Relaxed surfaces of Zr3TiN4 (Pm-3m)

Miller indices refer to the conventional cell with roughly a = 4.5 Å. A slab's termination, or an adsorbate's site, needn't be the most stable one. Unless it was free, the lattice is the bulk crystal's, which may come from another functional.

A (100) slab (24 N, 6 Ti and 18 Zr atoms), relaxed in r2SCAN with the first 16 atoms held:
48
Lattice="6.3884 0 0 0 6.3884 0 0 0 26.2931" pbc="T T F"
Ti 0 0 12.017
Zr 3.194 0 12.017
N 1.597 1.597 12.017
N 4.791 1.597 12.017
Zr 0 3.194 12.017
Ti 3.194 3.194 12.017
N 1.597 4.791 12.017
N 4.791 4.791 12.017
N 0 0 14.276
N 3.194 0 14.276
Zr 1.597 1.597 14.276
Zr 4.791 1.597 14.276
N 0 3.194 14.276
N 3.194 3.194 14.276
Zr 1.597 4.791 14.276
Zr 4.791 4.791 14.276
N 1.597 1.597 7.48
N 4.791 1.597 7.48
N 1.597 4.791 7.48
N 4.791 4.791 7.48
Zr 3.194 0 7.567
Zr 0 3.194 7.567
Ti 0 0 7.731
Ti 3.194 3.194 7.731
N 3.194 0 9.719
N 0 3.194 9.719
N 0 0 9.782
Zr 1.597 1.597 9.786
Zr 4.791 1.597 9.786
N 3.194 3.194 9.782
Zr 1.597 4.791 9.786
Zr 4.791 4.791 9.786
Ti 0 0 16.498
Zr 3.194 0 16.51
N 1.597 1.597 16.548
N 4.791 1.597 16.548
Zr 0 3.194 16.51
Ti 3.194 3.194 16.498
N 1.597 4.791 16.548
N 4.791 4.791 16.548
Zr 1.597 1.597 18.67
Zr 4.791 1.597 18.67
Zr 1.597 4.791 18.67
Zr 4.791 4.791 18.67
N 0 0 18.808
N 3.194 3.194 18.808
N 3.194 0 18.861
N 0 3.194 18.861

A (110) slab (16 N, 4 Ti and 12 Zr atoms), relaxed in r2SCAN:
32
Lattice="4.5173 0 0 0 6.3884 0 0 0 27.7767" pbc="T T F"
N 0 4.925 7.633
Zr 2.259 4.892 7.714
N 2.259 3.249 9.017
Zr 0 3.245 9.118
N 2.259 6.33 9.125
Ti 0 6.249 9.233
Zr 2.259 1.595 10.573
N 0 1.585 10.686
N 0 4.749 10.704
Zr 2.259 4.762 10.789
Ti 0 3.177 12.23
Zr 0 0.002 12.304
N 2.259 0.016 12.284
N 2.259 3.148 12.288
N 0 1.594 13.872
Zr 2.259 1.587 13.863
N 0 4.788 13.904
Zr 2.259 4.781 13.914
Zr 0 3.197 15.473
N 2.259 3.211 15.493
N 2.259 6.342 15.489
Ti 0 6.371 15.547
Zr 2.259 1.568 16.987
N 0 1.555 17.073
N 0 4.779 17.091
Zr 2.259 4.789 17.204
Ti 0 3.055 18.544
Zr 0 0.05 18.659
N 2.259 3.136 18.652
N 2.259 0.055 18.759
N 0 1.731 20.144
Zr 2.259 1.698 20.063

A (310) slab (32 N, 8 Ti and 24 Zr atoms, net moment 2.3 μB), relaxed in r2SCAN with the first 24 atoms held:
64
Lattice="4.5173 0 0 0 14.2848 0 0 0 25.7136" pbc="T T F"
Ti 0 2.857 11.071
N 2.259 2.857 11.071
Zr 0 9.999 11.071
N 2.259 9.999 11.071
N 0 5 11.785
Zr 2.259 5 11.785
N 0 12.142 11.785
Zr 2.259 12.142 11.785
Zr 0 0 12.5
N 2.259 0 12.5
Ti 0 7.142 12.5
N 2.259 7.142 12.5
N 0 2.143 13.214
Zr 2.259 2.143 13.214
N 0 9.285 13.214
Zr 2.259 9.285 13.214
Zr 0 4.285 13.928
N 2.259 4.285 13.928
Ti 0 11.428 13.928
N 2.259 11.428 13.928
N 0 6.428 14.642
Zr 2.259 6.428 14.642
N 0 13.571 14.642
Zr 2.259 13.571 14.642
Zr 2.259 6.649 7.587
N 0 6.712 7.553
N 0 13.609 7.621
Zr 2.259 13.604 7.647
N 2.259 1.387 8.146
N 2.259 8.566 8.225
Zr 0 1.387 8.345
Ti 0 8.546 8.476
Zr 2.259 10.616 8.938
N 0 10.654 8.896
N 0 3.514 8.985
Zr 2.259 3.472 9.002
Ti 0 12.622 9.445
Zr 0 5.629 9.546
N 2.259 5.705 9.557
N 2.259 12.821 9.595
N 0 0.723 10.369
Zr 2.259 0.697 10.383
N 0 7.805 10.41
Zr 2.259 7.833 10.403
Ti 0 1.434 15.346
Zr 0 8.575 15.338
N 2.259 1.463 15.372
N 2.259 8.578 15.376
N 0 3.6 16.134
N 0 10.742 16.142
Zr 2.259 3.676 16.188
Zr 2.259 10.783 16.221
Ti 0 5.863 16.635
Zr 0 12.967 16.692
N 2.259 5.731 16.763
N 2.259 12.883 16.818
Zr 2.259 0.744 17.374
Zr 2.259 7.8 17.432
N 0 0.747 17.526
N 0 7.752 17.549
Ti 0 9.694 17.934
Zr 0 2.748 18.089
N 2.259 9.816 18.149
N 2.259 2.751 18.226
